Relaxed structures: I-4 ZnAl2Se4(001) on Fd-3m Si(100)

2 cells of ZnAl2Se4(001) on 4 of Si(100), with [1-10] along [011]; the film is strained by −2.0% and −2.0% in the plane and +2.1% along its normal. The learned potential PET-MAD placed the film on the substrate, for up to three pairs of terminations. DFT then relaxed up to 6 Å on each side of the interface, with the rest of the substrate held and the rest of the film rigid, and the same atoms of each slab alone.

The interface (16 Al, 8 H, 32 Se, 68 Si and 8 Zn atoms), relaxed in r2SCAN+rVV10:
132
Lattice="7.6806 0 0 0 7.6806 0 0 0 60.48" pbc="T T F"
H 1.923 1.66 7.88
H 5.763 1.66 7.88
H 1.923 5.5 7.88
H 5.763 5.5 7.88
H 1.915 3.691 9.03
H 5.755 3.691 9.03
H 1.915 7.531 9.03
H 5.755 7.531 9.03
Si 1.92 2.223 9.254
Si 5.76 2.223 9.254
Si 1.92 6.063 9.254
Si 5.76 6.063 9.254
Si 3.839 1.895 10.545
Si 7.679 1.895 10.545
Si 3.839 5.736 10.545
Si 7.679 5.736 10.545
Si 0 3.818 11.901
Si 3.841 3.818 11.901
Si 0 7.658 11.901
Si 3.841 7.658 11.901
Si 1.92 0.002 13.258
Si 5.76 0.002 13.258
Si 1.92 3.842 13.258
Si 5.76 3.842 13.258
Si 1.92 1.92 14.612
Si 5.76 1.92 14.612
Si 1.92 5.76 14.612
Si 5.76 5.76 14.612
Si 0 1.92 15.97
Si 3.84 1.92 15.97
Si 0 5.76 15.97
Si 3.84 5.76 15.97
Si 0 0 17.328
Si 3.84 0 17.328
Si 0 3.84 17.328
Si 3.84 3.84 17.328
Si 1.92 0 18.685
Si 5.76 0 18.685
Si 1.92 3.84 18.685
Si 5.76 3.84 18.685
Si 1.92 1.92 20.043
Si 5.76 1.92 20.043
Si 1.92 5.76 20.043
Si 5.76 5.76 20.043
Si 0 1.92 21.401
Si 3.84 1.92 21.401
Si 0 5.76 21.401
Si 3.84 5.76 21.401
Si 0 0 22.759
Si 3.84 0 22.759
Si 0 3.84 22.759
Si 3.84 3.84 22.759
Si 1.92 0 24.116
Si 5.76 0 24.116
Si 1.92 3.84 24.116
Si 5.76 3.84 24.116
Si 1.92 1.92 25.474
Si 5.76 1.92 25.474
Si 1.92 5.76 25.474
Si 5.76 5.76 25.474
Si 3.843 1.888 26.82
Si 3.863 5.787 26.772
Si 7.666 1.915 26.898
Si 7.651 5.763 26.875
Si 3.835 3.869 28.075
Si 3.934 7.638 28.184
Si 7.595 3.858 28.292
Si 7.641 7.663 28.29
Si 1.96 3.964 29.447
Si 1.992 0.015 29.521
Si 5.598 3.832 29.647
Si 5.771 0.032 29.815
Si 2.35 2.047 30.657
Si 4.75 1.949 30.838
Si 4.939 5.741 30.869
Si 2.538 5.782 30.855
Al 0.345 0.788 31.656
Se 5.827 1.764 33.014
Se 5.875 5.535 33.031
Se 1.786 5.218 33.103
Se 2.053 1.185 33.425
Al 5.511 3.636 34.474
Zn 5.576 7.428 34.511
Zn 1.75 3.247 34.59
Al 1.86 6.972 34.737
Se 7.398 3.347 35.952
Se 3.697 3.522 36.049
Se 7.575 7.303 36.044
Se 3.804 7.079 36.144
Al 3.69 1.479 37.34
Al 7.501 5.306 37.346
Se 5.682 1.441 38.656
Se 1.675 1.506 38.656
Se 1.842 5.282 38.656
Se 5.515 5.346 38.656
Al 1.757 3.393 40.12
Zn 5.596 3.394 40.121
Zn 1.756 7.234 40.121
Al 5.597 7.234 40.12
Se 3.644 3.311 41.586
Se 7.549 3.475 41.586
Se 7.485 7.152 41.586
Se 3.709 7.315 41.586
Al 7.519 1.473 42.892
Al 3.679 5.314 42.892
Se 1.842 1.441 44.196
Se 5.515 1.506 44.196
Se 1.675 5.346 44.196
Se 5.682 5.282 44.196
Zn 1.756 3.394 45.661
Al 5.597 3.393 45.66
Al 1.757 7.234 45.66
Zn 5.596 7.234 45.661
Se 7.485 3.311 47.126
Se 3.709 3.475 47.126
Se 3.644 7.152 47.126
Se 7.549 7.315 47.126
Al 7.521 5.312 48.342
Al 3.679 1.472 48.445
Se 1.607 1.481 49.631
Se 5.751 1.471 49.63
Se 5.607 5.408 49.85
Se 1.75 5.219 49.855
Al 1.541 3.188 51.303
Zn 5.808 3.196 51.324
Zn 1.541 7.425 51.316
Al 5.812 7.437 51.298
Al 3.681 5.311 51.37
Se 3.618 3.332 52.542
Se 3.733 7.298 52.533
Se 7.549 3.357 52.857
Se 7.482 7.27 52.854

The strained slab of I-4 ZnAl2Se4(001) alone (16 Al, 32 Se and 8 Zn atoms), relaxed in r2SCAN+rVV10:
56
Lattice="7.6806 0 0 0 7.6806 0 0 0 33.6" pbc="T T F"
Se 6.234 1.672 6.86
Se 5.4 5.481 6.882
Se 2.022 2.01 7.024
Se 1.514 6.153 6.992
Al 6.945 7.037 7.626
Zn 4.169 1.591 8.001
Al 6.042 3.72 8.291
Zn 1.899 4.084 8.313
Al 1.877 0.187 8.588
Se 4.026 3.787 9.735
Se 7.522 0.08 9.908
Se 0.086 3.728 9.937
Se 3.871 7.604 9.852
Al 3.842 1.892 11.219
Al 7.676 5.741 11.211
Se 1.837 1.945 12.521
Se 5.845 1.881 12.521
Se 2.004 5.721 12.521
Se 5.678 5.785 12.521
Al 1.92 3.833 13.985
Zn 5.759 3.833 13.986
Zn 1.918 7.674 13.986
Al 5.76 7.673 13.985
Se 3.872 0.074 15.451
Se 3.807 3.751 15.451
Se 0.032 3.915 15.451
Se 7.647 7.591 15.451
Al 0.001 1.913 16.756
Al 3.841 5.753 16.756
Se 2.004 1.881 18.061
Se 5.678 1.945 18.06
Se 5.845 5.721 18.061
Se 1.837 5.785 18.06
Zn 1.918 3.833 19.526
Al 5.76 3.833 19.525
Al 1.92 7.673 19.525
Zn 5.759 7.674 19.526
Se 0.032 0.074 20.991
Se 7.647 3.751 20.99
Se 3.872 3.915 20.991
Se 3.807 7.591 20.99
Al 0.003 5.752 22.207
Al 3.842 1.912 22.31
Se 1.77 1.92 23.495
Se 5.914 1.911 23.495
Se 1.912 5.659 23.72
Se 5.769 5.848 23.715
Zn 1.704 0.184 25.181
Al 5.975 0.196 25.163
Al 1.704 3.627 25.168
Zn 5.97 3.636 25.189
Al 3.844 5.751 25.235
Se 3.896 0.057 26.398
Se 3.781 3.771 26.407
Se 7.644 0.029 26.719
Se 0.031 3.797 26.722
